Relaxed surfaces of BiScTi2Ru4 (I4/mmm)

Miller indices refer to the conventional cell with roughly a = 6.3 Å, c = 6.3 Å. A slab's termination, or an adsorbate's site, needn't be the most stable one. Unless it was free, the lattice is the bulk crystal's, which may come from another functional.

A (110) slab (3 Bi, 12 Ru, 3 Sc and 6 Ti atoms), relaxed in PBEsol with the first 8 atoms held:
24
Lattice="5.4308 0 0 -1.8175 5.1176 0 0 0 25.991" pbc="T T F"
Sc 0 0 11.886
Ru 2.715 0 11.886
Ru -0.909 2.559 11.886
Bi 1.807 2.559 11.886
Ru 0.903 1.279 14.105
Ti 3.619 1.279 14.105
Ti -0.005 3.838 14.105
Ru 2.71 3.838 14.105
Bi 0 0 7.128
Sc 1.807 2.559 7.455
Ru 2.715 0 7.717
Ru -0.909 2.559 7.717
Ti 3.639 1.265 9.639
Ti -0.025 3.852 9.639
Ru 0.886 1.255 9.665
Ru 2.727 3.862 9.665
Bi 0 0 16.34
Ru 2.715 0 16.311
Ru -0.909 2.559 16.311
Sc 1.807 2.559 16.327
Ru 0.953 1.35 18.467
Ti 3.616 1.281 18.49
Ti -0.003 3.836 18.49
Ru 2.66 3.768 18.467

A (101) slab (3 Bi, 12 Ru, 3 Sc and 6 Ti atoms), relaxed in PBEsol with the first 8 atoms held:
24
Lattice="5.4308 0 0 1.8066 5.1214 0 0 0 25.9827" pbc="T T F"
Ti 0.005 0.004 11.883
Ru 2.721 0.004 11.883
Ru 0.909 2.565 11.883
Bi 3.624 2.565 11.883
Sc 1.818 1.286 14.1
Ru 4.533 1.286 14.1
Ru 2.721 3.847 14.1
Ti 5.436 3.847 14.1
Bi 7.188 5.086 7.085
Ru 2.67 0.1 7.638
Ru 0.982 2.485 7.638
Ti 3.596 2.544 7.619
Ti 1.762 1.247 9.633
Ru 4.543 1.264 9.663
Ru 2.704 3.864 9.663
Sc 5.46 3.863 9.654
Bi 0.01 0.007 16.326
Ru 6.321 2.583 16.295
Ru 4.539 5.102 16.295
Ti 3.649 2.582 16.367
Ti 1.794 1.269 18.401
Ru 4.349 1.356 18.386
Ru 2.725 3.65 18.386
Sc 5.463 3.866 18.688

A (211) slab (4 Bi, 16 Ru, 4 Sc and 8 Ti atoms), relaxed in PBEsol with the first 16 atoms held:
32
Lattice="5.4308 0 0 -0.0109 8.8661 0 0 0 23.8625" pbc="T T F"
Sc 0 2.22 10.011
Ru 2.715 2.22 10.011
Ti -0.005 6.653 10.011
Ru 2.71 6.653 10.011
Ru 0.909 0.004 11.291
Bi 3.624 0.004 11.291
Ru 0.903 4.438 11.291
Ti 3.619 4.438 11.291
Ti 1.812 2.222 12.571
Ru 4.527 2.222 12.571
Sc 1.807 6.655 12.571
Ru 4.522 6.655 12.571
Ti 0.005 0.007 13.852
Ru 2.721 0.007 13.852
Bi 0 4.44 13.852
Ru 2.715 4.44 13.852
Sc 3.514 6.752 7.47
Ru 1.048 1.813 7.626
Ti 3.45 1.991 7.624
Ru 0.745 6.947 7.784
Bi 1.679 4.409 8.391
Ru 4.432 0.051 8.679
Ru 4.396 4.466 8.869
Ti 1.783 8.834 8.861
Ru 1.018 2.176 14.984
Ru 0.983 6.666 15.114
Ti 3.6 6.72 15.135
Sc 3.691 2.219 15.263
Ru 4.683 8.711 16.085
Ti 1.858 4.578 16.221
Ru 4.112 4.718 16.301
Bi 1.949 0.001 16.631

A (321) slab (7 Bi, 28 Ru, 7 Sc and 14 Ti atoms), relaxed in PBEsol with the first 20 atoms held:
56
Lattice="5.4308 0 0 -1.8284 13.5413 0 0 0 26.6364" pbc="T T F"
Sc 0 1.453 11.642
Ru 2.715 1.453 11.642
Ru -0.914 8.224 11.642
Ti 1.801 8.224 11.642
Ti -0.005 5.807 12.48
Ru 2.71 5.807 12.48
Ru -0.92 12.577 12.48
Bi 1.796 12.577 12.48
Ru 0.903 3.389 13.318
Ti 3.619 3.389 13.318
Sc -0.011 10.16 13.318
Ru 2.704 10.16 13.318
Ti 1.812 0.971 14.157
Ru 4.527 0.971 14.157
Ru 0.898 7.742 14.157
Bi 3.613 7.742 14.157
Sc 1.807 5.324 14.995
Ru 4.522 5.324 14.995
Ru 0.892 12.095 14.995
Ti 3.608 12.095 14.995
Bi 5.318 0.009 7.263
Ru 2.588 0.064 7.813
Sc 1.737 11.13 8.283
Ru 3.175 4.063 8.357
Ti -0.026 4.157 8.459
Ru -1.014 11.173 8.585
Bi -0.039 8.592 8.83
Ti 3.647 1.844 9.112
Ru 0.842 1.9 9.146
Ru 2.665 8.795 9.397
Sc 3.587 6.303 9.851
Ti -0.049 13.003 9.976
Ru 2.672 13.031 9.977
Ru 0.855 6.311 10.103
Bi 1.83 3.87 10.776
Ru 0.853 10.592 10.821
Ti 3.6 10.612 10.805
Ru 4.545 3.89 10.875
Bi 0.006 2.934 15.826
Ru 2.725 2.934 15.794
Ru -0.902 9.721 15.84
Ti 1.814 9.665 15.851
Ru 0.897 0.477 16.589
Ti 0.065 7.248 16.615
Sc 3.574 0.481 16.655
Ru 2.839 7.159 16.729
Ru 1.014 4.957 17.433
Ru 2.814 11.626 17.368
Ti 3.685 4.936 17.455
Bi 0.098 11.573 17.832
Ru 1.023 8.96 17.957
Ru 4.518 2.358 18.281
Ti 1.72 2.562 18.266
Sc 3.716 9.054 18.307
Ti 0.053 0.257 18.981
Ru 2.407 0.531 19.032

A (312) slab (7 Bi, 28 Ru, 7 Sc and 14 Ti atoms), relaxed in PBEsol with the first 20 atoms held:
56
Lattice="5.4308 0 0 1.7957 13.5457 0 0 0 26.6326" pbc="T T F"
Ru 0.909 0.973 11.64
Bi 3.624 0.973 11.64
Sc 1.807 7.745 11.64
Ru 4.522 7.745 11.64
Ti 1.812 3.392 12.478
Ru 4.527 3.392 12.478
Ru 2.71 10.165 12.478
Ti 5.425 10.165 12.478
Ru 2.715 5.812 13.316
Bi 5.431 5.812 13.316
Sc 3.613 12.585 13.316
Ru 6.329 12.585 13.316
Ru 2.721 1.459 14.154
Ti 5.436 1.459 14.154
Ti 3.619 8.232 14.154
Ru 6.334 8.232 14.154
Ru 0.909 3.879 14.992
Sc 3.624 3.879 14.992
Bi 1.807 10.651 14.992
Ru 4.522 10.651 14.992
Ru 1.062 2.154 7.724
Ti 3.425 2.291 7.706
Bi 1.646 4.897 7.918
Sc 5.361 11.717 8.293
Ru 4.366 4.866 8.505
Ru 2.588 11.953 8.572
Ru 4.441 0.538 9.077
Ti 1.788 0.483 9.251
Ru 2.711 7.057 9.268
Ti 5.412 7.159 9.272
Bi 3.551 9.594 9.626
Sc 5.418 2.936 9.959
Ru 2.656 2.971 10.03
Ru 6.263 9.695 10.067
Ru 0.873 5.304 10.786
Ti 3.554 5.307 10.792
Ru 4.539 12.025 10.832
Ti 1.811 12.061 10.801
Ti 1.82 6.332 15.846
Ru 4.524 6.345 15.824
Ru 2.698 13.105 15.811
Ti 5.448 13.073 15.854
Ru 4.517 1.918 16.6
Ru 2.821 8.67 16.562
Bi 1.791 1.974 16.692
Sc 5.504 8.754 16.813
Ti 3.574 11.167 17.376
Ru 6.258 11.327 17.414
Ru 2.792 4.391 17.478
Ti 5.409 4.437 17.505
Ru 1.039 6.562 18.068
Ru 4.555 13.443 18.111
Sc 0.042 0.016 18.479
Bi 3.733 6.84 18.558
Ti 3.616 2.532 18.936
Ru 0.426 2.624 19.023

A (310) slab (6 Bi, 24 Ru, 6 Sc and 12 Ti atoms), relaxed in PBEsol with the first 16 atoms held:
48
Lattice="6.2646 0 0 -3.1323 9.9201 0 0 0 25.8121" pbc="T T F"
Sc 0 1.984 11.418
Bi 3.132 1.984 11.418
Ru -1.566 6.944 11.418
Ru 1.566 6.944 11.418
Ru 1.566 0 12.41
Ru 4.698 0 12.41
Ti 0 4.96 12.41
Ti 3.132 4.96 12.41
Ru 1.566 2.976 13.402
Ru 4.698 2.976 13.402
Sc 0 7.936 13.402
Bi 3.132 7.936 13.402
Ti 0 0.992 14.394
Ti 3.132 0.992 14.394
Ru -1.566 5.952 14.394
Ru 1.566 5.952 14.394
Bi 0 0.006 7.192
Sc 0 9.898 7.491
Ru 1.654 4.464 7.671
Ru 4.61 4.464 7.671
Ti 0 2.923 8.412
Ti 3.132 2.941 8.617
Ru -1.57 8.141 8.626
Ru 1.57 8.141 8.626
Bi 0 6.002 9.245
Sc 3.132 5.973 9.347
Ru 1.544 0.982 9.423
Ru 4.72 0.982 9.423
Ti 0 8.931 10.425
Ti 3.132 8.934 10.387
Ru 1.551 4.019 10.504
Ru 4.714 4.019 10.504
Bi 0 3.981 15.365
Sc 3.132 3.97 15.355
Ru -1.55 9.022 15.421
Ru 1.55 9.022 15.421
Ti 3.132 6.968 16.338
Ru 1.57 1.972 16.434
Ru 4.695 1.972 16.434
Ti 0 6.983 16.366
Ru 1.62 4.878 17.434
Ru 4.645 4.878 17.434
Sc 3.132 9.855 17.459
Bi 3.132 0.04 17.69
Ru -1.575 7.578 17.999
Ru 1.575 7.578 17.999
Ti 0 3.283 18.155
Ti 3.132 3.293 18.232

A (100) slab (8 Bi, 32 Ru, 8 Sc and 16 Ti atoms), relaxed in PBEsol:
64
Lattice="6.2646 0 0 0 12.5481 0 0 0 27.4481" pbc="T T F"
Bi 0 0.061 7.211
Sc 3.132 0.161 7.468
Ti 0 3.294 7.698
Ti 3.132 3.489 7.778
Ru 1.565 1.678 8.961
Ru 4.7 1.678 8.961
Ru 1.473 4.659 8.989
Ru 4.791 4.659 8.989
Ru 1.587 11.321 9.106
Ru 4.677 11.321 9.106
Ru 1.491 7.306 9.225
Ru 4.774 7.306 9.225
Bi 3.132 9.348 10.225
Sc 0 9.357 10.387
Ti 0 12.543 10.54
Ti 3.132 0.04 10.574
Ti 3.132 6.234 10.617
Sc 0 3.123 10.699
Bi 3.132 3.153 10.67
Ti 0 6.244 10.735
Ru 1.58 7.855 12.132
Ru 4.684 7.855 12.132
Ru 1.59 10.917 12.076
Ru 4.675 10.917 12.076
Ru 1.572 1.579 12.209
Ru 4.692 1.579 12.209
Ru 1.572 4.637 12.284
Ru 4.693 4.637 12.284
Ti 0 9.39 13.588
Ti 3.132 9.392 13.57
Bi 0 12.517 13.666
Sc 3.132 12.528 13.692
Bi 0 6.243 13.782
Sc 3.132 6.254 13.757
Ti 0 3.116 13.86
Ti 3.132 3.118 13.878
Ru 1.572 7.853 15.239
Ru 4.692 7.853 15.239
Ru 1.572 10.911 15.164
Ru 4.693 10.911 15.164
Ru 1.58 1.581 15.316
Ru 4.684 1.581 15.316
Ru 1.59 4.643 15.372
Ru 4.675 4.643 15.372
Sc 0 9.397 16.749
Ti 0 12.518 16.713
Bi 3.132 9.427 16.778
Ti 3.132 12.508 16.831
Ti 0 6.269 16.908
Ti 3.132 6.314 16.874
Sc 0 3.082 17.061
Bi 3.132 3.074 17.223
Ru 1.491 1.032 18.223
Ru 4.774 1.032 18.223
Ru 1.587 5.047 18.343
Ru 4.677 5.047 18.343
Ru 1.565 7.952 18.488
Ru 4.7 7.952 18.488
Ru 1.473 10.933 18.459
Ru 4.791 10.933 18.459
Ti 3.132 9.763 19.67
Ti 0 9.568 19.75
Sc 3.132 6.435 19.98
Bi 0 6.335 20.238
